Relaxed structures: I4/mmm SnF4(001) on Fm-3m PbS(100)

1 cell of SnF4(001) on 1 of PbS(100), with [010] along [011]; the film is strained by +3.4% and +3.4% in the plane and −0.5% along its normal. The learned potential PET-MAD placed the film on the substrate, for up to three pairs of terminations. DFT then relaxed up to 6 Å on each side of the interface, with the rest of the substrate held and the rest of the film rigid, and the same atoms of each slab alone.

The interface (20 F, 8 Pb, 8 S and 5 Sn atoms), relaxed in r2SCAN+rVV10:
41
Lattice="4.2033 0 0 0 4.2033 0 0 0 56" pbc="T T F"
Pb 2.106 2.104 6.739
S 0.006 0.008 6.785
S 2.107 2.099 9.516
Pb 0.003 4.201 9.56
S 0 0 12.669
Pb 2.102 2.102 12.669
Pb 0 0 15.641
S 2.102 2.102 15.641
S 0 0 18.613
Pb 2.102 2.102 18.613
Pb 0 0 21.585
S 2.102 2.102 21.585
S 4.2 4.2 24.637
Pb 2.099 2.095 24.666
S 2.099 2.107 27.43
Pb 4.2 4.178 27.519
F 4.199 4.167 30.195
F 4.2 2.064 32.015
F 2.098 4.164 32.015
Sn 4.2 4.165 32.109
F 2.1 2.064 33.995
F 4.201 4.166 33.996
Sn 2.1 2.064 35.89
F 4.202 2.064 35.891
F 2.101 4.166 35.889
F 2.1 2.064 37.781
F 0 4.166 37.781
F 4.202 2.064 39.671
F 2.101 4.166 39.673
Sn 4.202 4.165 39.672
F 2.102 2.064 41.563
F 4.202 4.166 41.563
Sn 2.1 2.064 43.454
F 4.202 2.064 43.455
F 2.101 4.166 43.453
F 2.1 2.066 45.337
F 4.199 4.169 45.484
F 4.198 2.062 47.381
F 2.095 4.162 47.377
Sn 4.198 4.161 47.367
F 4.192 4.165 49.239

The strained slab of I4/mmm SnF4(001) alone (20 F and 5 Sn atoms), relaxed in r2SCAN+rVV10:
25
Lattice="4.2033 0 0 0 4.2033 0 0 0 33.6" pbc="T T F"
F 0 4.167 7.279
F 0 2.064 9.13
Sn 0 4.165 9.145
F 2.102 4.164 9.13
F 0 4.167 11.025
F 2.102 2.065 11.136
F 0.003 2.066 13.019
Sn 2.104 2.065 13.018
F 2.104 4.167 13.017
F 2.103 2.066 14.908
F 0.004 4.167 14.909
F 0.003 2.065 16.799
Sn 0.002 4.167 16.799
F 2.104 4.167 16.801
F 2.105 2.066 18.691
F 0.002 4.167 18.69
F 0.003 2.066 20.583
Sn 2.104 2.065 20.581
F 2.104 4.167 20.581
F 2.104 2.068 22.465
F 4.203 4.17 22.612
F 4.202 2.064 24.509
F 2.099 4.164 24.504
Sn 4.201 4.163 24.494
F 4.195 4.167 26.366
